Relaxed structures from a DFT study of SiMe2(NMe2)2 adsorbed on hydroxylated monoclinic HfO2(-111), with 2.3 terminal OH, 2.3 bridging OH and 2.3 H2O per nm²

They can include metastable forms and reference structures, such as a clean host or a free molecule. Learned potentials proposed many of the starting structures, and made any amorphous part.

A slab (C6H42Hf36N2O84Si), relaxed in r2SCAN+rVV10 with the first 54 atoms held:
171
Lattice="11.8704 0 0 -4.9449 11.0328 0 0 0 32" pbc="T T F"
H 5.781 0.335 5.001
H 0.175 4.016 5.002
H 6.436 7.677 5
H 2.74 1.61 5.149
H 3.403 8.965 5.148
O 3.085 2.509 5.249
H 2.27 3.106 5.204
H 9.008 5.277 5.155
O -2.521 6.178 5.25
H 8.532 6.772 5.204
O 3.746 9.864 5.249
H 2.93 10.46 5.204
O 6.57 0.337 5.549
O 7.226 7.679 5.548
O 0.965 4.016 5.55
H 7.351 2.435 5.778
H 1.745 6.111 5.779
H -3.86 9.795 5.774
O 7.866 3.129 6.224
O 2.26 6.805 6.224
O -3.345 10.486 6.223
O 10.631 0.476 6.784
O 5.026 4.154 6.785
O -0.58 7.831 6.784
O 4.208 0.469 6.934
O -1.397 4.146 6.936
O 4.867 7.824 6.936
Hf 9.511 2.274 7.338
Hf 3.906 5.952 7.338
Hf -1.699 9.63 7.337
Hf 3.778 2.548 7.42
Hf -1.828 6.225 7.42
Hf 4.438 9.903 7.42
O 8.237 0.675 7.487
O 2.632 4.353 7.487
O -2.974 8.031 7.483
Hf 6.253 0.118 7.598
O 1.75 1.951 7.561
Hf 0.649 3.796 7.598
O 8.016 5.628 7.565
Hf 6.913 7.473 7.598
O 2.41 9.307 7.561
Hf 0.501 0.396 7.899
Hf 6.766 4.074 7.9
Hf 1.161 7.751 7.899
O 5.815 2.093 8.199
O 0.21 5.771 8.199
O 6.476 9.449 8.198
O -0.583 2.231 8.48
O 5.682 5.909 8.48
O 0.077 9.586 8.479
O 8.479 3.11 8.806
O 2.873 6.789 8.806
O -2.731 10.466 8.805
O 3.74 2.858 9.461
O -1.861 6.537 9.457
O 4.402 10.212 9.454
O 6.619 0.166 9.836
O 1.017 3.842 9.839
O 7.282 7.517 9.838
O 0.206 0.298 10.023
O 6.47 3.971 10.022
O 0.862 7.646 10.023
Hf 5.461 1.998 10.357
Hf -0.14 5.671 10.358
Hf 6.124 9.348 10.354
O 4.201 0.417 10.582
Hf -0.263 2.3 10.629
O -1.4 4.088 10.578
Hf 6 5.972 10.618
O 4.864 7.769 10.589
Hf 0.395 9.65 10.615
O 9.656 1.685 10.84
Hf 8.516 3.489 10.812
O 4.043 5.362 10.826
Hf 2.902 7.163 10.809
O -1.558 9.039 10.838
Hf -2.702 10.851 10.81
Hf 8.391 0.102 11.031
Hf 2.785 3.781 11.048
Hf -2.815 7.455 11.036
O 1.764 1.816 11.4
O 8.038 5.485 11.39
O 2.433 9.162 11.384
O 7.237 1.944 11.57
O 1.626 5.615 11.577
O -3.976 9.297 11.566
O 4.508 2.912 11.945
O -1.114 6.55 11.946
O 5.161 10.26 11.929
O 6.033 6.348 12.627
O 0.434 10.058 12.615
O -0.219 2.722 12.651
O 8.864 3.562 12.95
O 3.243 7.23 12.94
O -2.366 10.925 12.937
O 8.031 0.001 13.177
O 2.442 3.694 13.207
O -3.169 7.371 13.185
Hf 1.484 1.719 13.539
Hf 7.763 5.388 13.512
Hf 2.143 9.065 13.509
O 0.861 7.526 13.703
O 0.231 0.137 13.789
Hf 7.614 1.978 13.786
O 6.515 3.829 13.82
Hf 2.008 5.678 13.811
Hf -3.613 9.339 13.786
O 5.624 1.428 13.938
O 6.279 8.769 13.927
Hf 4.486 3.237 13.973
Hf -1.125 6.928 13.969
Hf 5.126 10.582 13.95
Hf -1.249 3.52 14.148
O 0.047 5.122 14.065
Hf 5 7.186 14.097
Hf -0.605 10.877 14.085
O 9.637 1.609 14.435
O 4.062 5.288 14.462
O -1.573 9.004 14.465
O -2.379 5.333 14.63
O 3.883 8.991 14.628
O 3.226 1.634 14.661
O 0.365 2.553 15.19
O 6.652 6.317 15.208
O 1.031 9.986 15.197
H 7.171 7.014 15.643
H 1.557 10.668 15.647
O 7.309 1.77 15.848
O 1.88 6.066 15.841
O -3.921 9.151 15.851
H 11.137 0.544 16.111
H 0.69 2.693 16.118
O 5.251 3.325 16.141
O -0.41 7.143 16.126
O 5.831 10.676 16.119
H 6.061 2.717 16.174
H 5.61 4.225 16.168
H 0.518 6.723 16.161
H -0.24 8.097 16.163
H 6.642 10.076 16.175
H 8.106 1.758 16.385
H 9.82 3.176 16.412
H 2.668 5.97 16.378
H -3.118 9.141 16.379
H 1.587 0.631 17.017
H 3.126 2.49 16.961
H -1.217 4.668 16.977
C 9.951 3.882 17.263
H 8.971 4.355 17.4
H 2.651 4.064 17.589
C 2.625 2.993 17.787
C 1.212 1.067 17.95
N 1.241 2.527 17.873
H 0.751 5.549 18.031
H 0.193 0.708 18.109
H 9.441 1.299 18.062
N 10.387 3.169 18.435
H 3.2 2.79 18.704
H 1.835 0.685 18.772
C 9.478 2.106 18.812
H 8.46 2.495 18.933
Si 0.14 3.335 18.986
C 0.619 5.129 19.029
H -0.149 5.711 19.542
H 1.559 5.264 19.57
H 9.777 1.658 19.76
H 0.061 1.492 20.686
C 0.266 2.564 20.682
H 1.28 2.699 21.067
H -0.42 3.039 21.387

A slab (C6H42Hf36N2O84Si), relaxed in r2SCAN+rVV10 with the first 54 atoms held:
171
Lattice="11.8704 0 0 -4.9449 11.0328 0 0 0 32" pbc="T T F"
H 5.781 0.335 5.001
H 0.175 4.016 5.002
H 6.436 7.677 5
H 2.74 1.61 5.149
H 3.403 8.965 5.148
O 3.085 2.509 5.249
H 2.27 3.106 5.204
H 9.008 5.277 5.155
O -2.521 6.178 5.25
H 8.532 6.772 5.204
O 3.746 9.864 5.249
H 2.93 10.46 5.204
O 6.57 0.337 5.549
O 7.226 7.679 5.548
O 0.965 4.016 5.55
H 7.351 2.435 5.778
H 1.745 6.111 5.779
H -3.86 9.795 5.774
O 7.866 3.129 6.224
O 2.26 6.805 6.224
O -3.345 10.486 6.223
O 10.631 0.476 6.784
O 5.026 4.154 6.785
O -0.58 7.831 6.784
O 4.208 0.469 6.934
O -1.397 4.146 6.936
O 4.867 7.824 6.936
Hf 9.511 2.274 7.338
Hf 3.906 5.952 7.338
Hf -1.699 9.63 7.337
Hf 3.778 2.548 7.42
Hf -1.828 6.225 7.42
Hf 4.438 9.903 7.42
O 8.237 0.675 7.487
O 2.632 4.353 7.487
O -2.974 8.031 7.483
Hf 6.253 0.118 7.598
O 1.75 1.951 7.561
Hf 0.649 3.796 7.598
O 8.016 5.628 7.565
Hf 6.913 7.473 7.598
O 2.41 9.307 7.561
Hf 0.501 0.396 7.899
Hf 6.766 4.074 7.9
Hf 1.161 7.751 7.899
O 5.815 2.093 8.199
O 0.21 5.771 8.199
O 6.476 9.449 8.198
O -0.583 2.231 8.48
O 5.682 5.909 8.48
O 0.077 9.586 8.479
O 8.479 3.11 8.806
O 2.873 6.789 8.806
O -2.731 10.466 8.805
O 3.738 2.844 9.46
O -1.867 6.525 9.459
O 4.398 10.205 9.464
O 6.62 0.161 9.841
O 1.014 3.838 9.839
O 7.277 7.518 9.839
O 0.206 0.293 10.022
O 6.47 3.968 10.022
O 0.866 7.648 10.021
Hf 5.465 1.992 10.361
Hf -0.144 5.671 10.359
Hf 6.117 9.353 10.368
O 4.206 0.414 10.607
Hf -0.265 2.292 10.62
O -1.399 4.092 10.61
Hf 6.001 5.969 10.616
O 4.865 7.769 10.608
Hf 0.397 9.649 10.617
O 9.646 1.685 10.814
Hf 8.509 3.484 10.811
O 4.04 5.359 10.811
Hf 2.904 7.162 10.808
O -1.563 9.04 10.811
Hf -2.701 10.842 10.81
Hf 2.788 3.775 11.039
Hf -2.818 7.459 11.035
Hf 8.398 0.1 11.052
O 1.769 1.804 11.402
O 8.037 5.483 11.393
O 2.432 9.16 11.399
O 7.234 1.936 11.578
O 1.625 5.614 11.574
O -3.976 9.295 11.572
O 4.515 2.922 11.942
O -1.088 6.61 11.938
O 5.173 10.285 11.952
O -0.254 2.635 12.636
O 6.014 6.311 12.627
O 0.412 9.997 12.632
O 8.831 3.55 12.945
O 3.225 7.216 12.937
O -2.378 10.895 12.943
O 2.434 3.676 13.188
O -3.172 7.353 13.179
O 3.089 11.029 13.207
Hf 1.475 1.699 13.535
Hf 7.743 5.381 13.519
Hf 2.143 9.053 13.523
Hf 7.6 1.971 13.81
Hf 1.988 5.644 13.795
Hf -3.622 9.315 13.799
O 0.243 0.13 13.891
O 5.611 1.411 13.919
O 6.498 3.822 13.863
O -0.001 5.096 13.9
O 0.899 7.496 13.882
O 6.267 8.759 13.88
Hf 4.469 3.222 13.973
Hf -1.137 6.902 13.968
Hf 5.139 10.59 14.009
Hf -1.273 3.498 14.105
Hf 4.992 7.18 14.091
Hf -0.616 10.855 14.094
O 9.635 1.625 14.47
O 4.027 5.301 14.486
O -1.569 8.977 14.485
O 3.223 1.625 14.637
O 9.485 5.313 14.633
O 3.867 8.964 14.643
O 0.419 2.697 15.183
O 6.65 6.34 15.2
O 1.042 10.01 15.211
H 0.933 3.423 15.583
H 7.171 7.064 15.602
H 1.558 10.729 15.616
O 1.656 5.354 15.849
O -3.925 8.938 15.84
O 7.276 1.779 15.861
O 5.79 10.433 16.104
H 5.988 2.671 16.168
O 5.165 3.271 16.157
H 5.517 4.173 16.204
H 0.357 6.311 16.2
O -0.445 6.921 16.17
H -0.075 7.814 16.235
H 6.61 9.879 16.214
H -3.103 8.929 16.338
H 2.464 5.337 16.371
H 8.039 1.843 16.458
H 8.936 3.979 16.765
H -1.329 3.229 16.97
H 5.292 10.547 16.972
H 0.054 1.446 17.4
C 9.643 3.564 17.493
H 3.039 9.544 17.567
H 7.607 0.226 17.74
H 7.099 3.272 18.147
N 9.033 2.446 18.206
H -1.939 4.391 18.159
C 3.141 10.411 18.229
C -0.07 1.477 18.485
H 5.114 8.661 18.501
N 4.559 10.689 18.459
H 0.313 2.436 18.844
H 0.564 0.698 18.916
C 7.804 2.86 18.875
Si 10.028 1.257 18.99
C 5.204 9.558 19.124
H 2.607 10.191 19.164
H 6.268 9.754 19.27
H 7.317 2.009 19.355
H 7.986 3.627 19.642
H 4.754 9.338 20.102
C 9.847 1.368 20.849
H 8.832 1.145 21.184
H 10.099 2.37 21.207
H 10.519 0.665 21.348

A slab (C6H42Hf36N2O84Si), relaxed in r2SCAN+rVV10 with the first 54 atoms held:
171
Lattice="11.8704 0 0 -4.9449 11.0328 0 0 0 32" pbc="T T F"
H 5.781 0.335 5.001
H 0.175 4.016 5.002
H 6.436 7.677 5
H 2.74 1.61 5.149
H 3.403 8.965 5.148
O 3.085 2.509 5.249
H 2.27 3.106 5.204
H 9.008 5.277 5.155
O -2.521 6.178 5.25
H 8.532 6.772 5.204
O 3.746 9.864 5.249
H 2.93 10.46 5.204
O 6.57 0.337 5.549
O 7.226 7.679 5.548
O 0.965 4.016 5.55
H 7.351 2.435 5.778
H 1.745 6.111 5.779
H -3.86 9.795 5.774
O 7.866 3.129 6.224
O 2.26 6.805 6.224
O -3.345 10.486 6.223
O 10.631 0.476 6.784
O 5.026 4.154 6.785
O -0.58 7.831 6.784
O 4.208 0.469 6.934
O -1.397 4.146 6.936
O 4.867 7.824 6.936
Hf 9.511 2.274 7.338
Hf 3.906 5.952 7.338
Hf -1.699 9.63 7.337
Hf 3.778 2.548 7.42
Hf -1.828 6.225 7.42
Hf 4.438 9.903 7.42
O 8.237 0.675 7.487
O 2.632 4.353 7.487
O -2.974 8.031 7.483
Hf 6.253 0.118 7.598
O 1.75 1.951 7.561
Hf 0.649 3.796 7.598
O 8.016 5.628 7.565
Hf 6.913 7.473 7.598
O 2.41 9.307 7.561
Hf 0.501 0.396 7.899
Hf 6.766 4.074 7.9
Hf 1.161 7.751 7.899
O 5.815 2.093 8.199
O 0.21 5.771 8.199
O 6.476 9.449 8.198
O -0.583 2.231 8.48
O 5.682 5.909 8.48
O 0.077 9.586 8.479
O 8.479 3.11 8.806
O 2.873 6.789 8.806
O -2.731 10.466 8.805
O 3.74 2.853 9.459
O -1.864 6.534 9.457
O 4.402 10.208 9.463
O 6.622 0.165 9.839
O 1.015 3.841 9.835
O 7.28 7.517 9.842
O 0.205 0.294 10.023
O 6.471 3.97 10.022
O 0.863 7.649 10.022
Hf 5.462 1.995 10.356
Hf -0.142 5.671 10.357
Hf 6.12 9.351 10.366
O 4.201 0.416 10.586
Hf -0.264 2.297 10.619
O -1.401 4.089 10.583
Hf 6 5.971 10.62
O 4.865 7.77 10.604
Hf 0.397 9.65 10.613
O 9.652 1.685 10.829
Hf 8.514 3.487 10.812
O 4.042 5.362 10.816
Hf 2.902 7.162 10.809
O -1.559 9.037 10.832
Hf -2.702 10.846 10.808
Hf 8.397 0.101 11.045
Hf 2.784 3.784 11.041
Hf -2.816 7.452 11.037
O 1.762 1.813 11.392
O 8.036 5.48 11.398
O 2.437 9.162 11.391
O 7.234 1.942 11.577
O 1.623 5.615 11.57
O -3.977 9.294 11.575
O 4.513 2.921 11.94
O -1.112 6.559 11.944
O 5.176 10.279 11.954
O -0.237 2.694 12.639
O 6.024 6.328 12.632
O 0.431 10.051 12.611
O 3.236 7.214 12.939
O -2.376 10.916 12.934
O 8.856 3.547 12.951
O 8.044 0.006 13.192
O 2.441 3.694 13.19
O -3.168 7.358 13.187
Hf 1.481 1.713 13.528
Hf 7.758 5.382 13.527
Hf 2.141 9.061 13.511
O 0.859 7.526 13.723
Hf 7.603 1.973 13.792
Hf 2.001 5.673 13.811
Hf -3.617 9.326 13.791
O 0.242 0.125 13.871
O 5.614 1.425 13.917
O 6.513 3.823 13.867
O 6.272 8.764 13.918
Hf 4.477 3.233 13.964
O 0.033 5.124 14.022
Hf -1.129 6.916 13.971
Hf 5.14 10.586 13.999
Hf -1.248 3.51 14.135
Hf 4.995 7.178 14.1
Hf -0.61 10.871 14.075
O 9.627 1.624 14.51
O 4.055 5.276 14.474
O -1.575 9.005 14.469
O 3.223 1.634 14.648
O -2.379 5.314 14.643
O 3.874 8.976 14.616
O 0.416 2.63 15.123
O 6.656 6.334 15.206
O 1.028 10.001 15.195
H 7.176 7.054 15.611
H 1.549 10.709 15.615
O 7.266 1.688 15.848
O 1.867 6.048 15.842
O -3.913 8.973 15.846
H 0.63 2.461 16.079
O -0.419 7.131 16.139
H 5.985 2.653 16.198
O 5.185 3.265 16.17
H 5.556 4.159 16.212
H 0.497 6.687 16.183
H -0.219 8.079 16.152
H 6.602 9.835 16.204
O 5.746 10.359 16.18
H 8.097 1.661 16.329
H -3.09 8.946 16.342
H 2.64 5.858 16.375
H 9.951 3.029 16.7
H 10.762 0.046 16.846
H 2.607 1.075 16.898
H 2.745 3.366 17.114
H -0.857 4.4 17.11
H 1.184 0.154 17.386
C -1.47 3.594 17.526
C 1.84 0.975 17.672
N 1.097 2.229 17.751
C 2.009 3.365 17.923
H 1.459 4.306 17.877
H 9.583 4.067 18.074
H 3.826 10.983 18.137
H 8.731 1.723 18.157
H 2.343 0.72 18.617
C 9.162 0.845 18.635
N 10.624 0.869 18.562
Si -0.444 2.421 18.553
H 2.552 3.317 18.877
H 5.955 9.862 19.006
C 6.226 10.842 19.411
H -4.559 10.897 19.459
H 8.811 0.833 19.675
C -0.214 3.073 20.289
H 0.223 4.074 20.292
H 5.834 10.907 20.435
H -1.175 3.135 20.807
H 0.44 2.426 20.879

A slab (C6H42Hf36N2O84Si), relaxed in r2SCAN+rVV10 with the first 54 atoms held:
171
Lattice="11.8704 0 0 -4.9449 11.0328 0 0 0 32" pbc="T T F"
H 5.781 0.335 5.001
H 0.175 4.016 5.002
H 6.436 7.677 5
H 2.74 1.61 5.149
H 3.403 8.965 5.148
O 3.085 2.509 5.249
H 2.27 3.106 5.204
H 9.008 5.277 5.155
O -2.521 6.178 5.25
H 8.532 6.772 5.204
O 3.746 9.864 5.249
H 2.93 10.46 5.204
O 6.57 0.337 5.549
O 7.226 7.679 5.548
O 0.965 4.016 5.55
H 7.351 2.435 5.778
H 1.745 6.111 5.779
H -3.86 9.795 5.774
O 7.866 3.129 6.224
O 2.26 6.805 6.224
O -3.345 10.486 6.223
O 10.631 0.476 6.784
O 5.026 4.154 6.785
O -0.58 7.831 6.784
O 4.208 0.469 6.934
O -1.397 4.146 6.936
O 4.867 7.824 6.936
Hf 9.511 2.274 7.338
Hf 3.906 5.952 7.338
Hf -1.699 9.63 7.337
Hf 3.778 2.548 7.42
Hf -1.828 6.225 7.42
Hf 4.438 9.903 7.42
O 8.237 0.675 7.487
O 2.632 4.353 7.487
O -2.974 8.031 7.483
Hf 6.253 0.118 7.598
O 1.75 1.951 7.561
Hf 0.649 3.796 7.598
O 8.016 5.628 7.565
Hf 6.913 7.473 7.598
O 2.41 9.307 7.561
Hf 0.501 0.396 7.899
Hf 6.766 4.074 7.9
Hf 1.161 7.751 7.899
O 5.815 2.093 8.199
O 0.21 5.771 8.199
O 6.476 9.449 8.198
O -0.583 2.231 8.48
O 5.682 5.909 8.48
O 0.077 9.586 8.479
O 8.479 3.11 8.806
O 2.873 6.789 8.806
O -2.731 10.466 8.805
O 3.738 2.849 9.464
O -1.867 6.523 9.46
O 4.398 10.198 9.458
O 6.617 0.162 9.84
O 1.015 3.84 9.841
O 7.278 7.516 9.839
O 0.206 0.292 10.021
O 6.47 3.97 10.022
O 0.864 7.645 10.022
Hf 5.457 1.998 10.368
Hf -0.141 5.671 10.36
Hf 6.122 9.347 10.358
O 4.204 0.414 10.608
Hf -0.264 2.293 10.617
O -1.399 4.092 10.606
Hf 5.999 5.97 10.624
O 4.867 7.769 10.612
Hf 0.395 9.646 10.615
O 9.646 1.683 10.81
Hf 8.509 3.487 10.809
O 4.04 5.361 10.811
Hf 2.905 7.16 10.813
O -1.566 9.038 10.81
Hf -2.701 10.839 10.809
Hf 8.392 0.102 11.033
Hf 2.792 3.777 11.05
Hf -2.817 7.454 11.038
O 1.773 1.804 11.398
O 8.033 5.484 11.398
O 2.431 9.156 11.395
O 7.232 1.939 11.573
O 1.628 5.614 11.579
O -3.981 9.29 11.574
O -1.09 6.605 11.94
O 5.179 10.285 11.937
O 4.518 2.934 11.956
O -0.247 2.641 12.628
O 6.002 6.304 12.642
O 0.408 9.993 12.626
O 8.832 3.539 12.939
O -2.38 10.891 12.937
O 3.23 7.215 12.952
O 2.432 3.676 13.201
O -3.172 7.353 13.186
O 3.093 11.032 13.172
Hf 1.483 1.699 13.523
Hf 7.743 5.373 13.529
Hf 2.135 9.056 13.522
Hf 7.591 1.957 13.794
Hf 1.988 5.643 13.805
Hf -3.617 9.32 13.795
O 0.237 0.139 13.867
O 5.605 1.41 13.898
O 6.512 3.806 13.904
O 0 5.09 13.899
O 0.895 7.494 13.875
O 6.264 8.771 13.916
Hf 4.478 3.233 14.01
Hf -1.137 6.9 13.972
Hf 5.127 10.582 13.963
Hf -1.274 3.5 14.091
Hf 4.994 7.174 14.124
Hf -0.614 10.855 14.093
O 9.638 1.623 14.48
O 4.025 5.295 14.505
O -1.577 8.976 14.483
O 3.215 1.614 14.63
O 9.489 5.3 14.638
O 3.875 8.998 14.622
O 0.379 2.653 15.201
O 6.702 6.352 15.165
O 1.046 10.017 15.192
H 0.891 3.363 15.628
H 7.211 7.071 15.58
H 1.568 10.743 15.592
O 7.285 1.521 15.824
O 1.632 5.376 15.852
O -3.935 9.058 15.854
H 11.129 0.504 16.217
H 5.877 2.415 16.168
O 5.106 3.045 16.167
H 0.343 6.315 16.201
O -0.459 6.928 16.165
H -0.09 7.821 16.242
H 6.642 10.041 16.197
O 5.831 10.636 16.164
H 8.104 1.498 16.329
H 2.407 5.356 16.419
H -3.119 9.059 16.364
H 5.261 8.019 16.539
H 5.43 3.795 16.734
H 4.006 6.769 16.808
H 8.039 4.262 17.207
C 4.559 7.591 17.273
H 3.849 8.399 17.493
H 7.552 5.912 17.577
H 3.364 4.273 17.919
C 7.59 4.9 17.976
H 6.929 8.437 18.216
H 6.769 2.391 18.25
N 6.243 4.434 18.294
N 5.275 7.14 18.44
C 3.431 4.873 18.83
H 2.684 5.669 18.783
C 6.292 3.111 18.921
H 8.253 4.887 18.855
C 6.168 8.162 18.957
H 5.282 2.749 19.126
Si 5.151 5.562 19.093
H 5.612 9.074 19.211
H 3.144 4.218 19.656
H 6.859 3.12 19.863
H 6.675 7.815 19.857
C 5.567 5.635 20.916
H 6.625 5.837 21.096
H 5.339 4.677 21.39
H 4.986 6.405 21.428
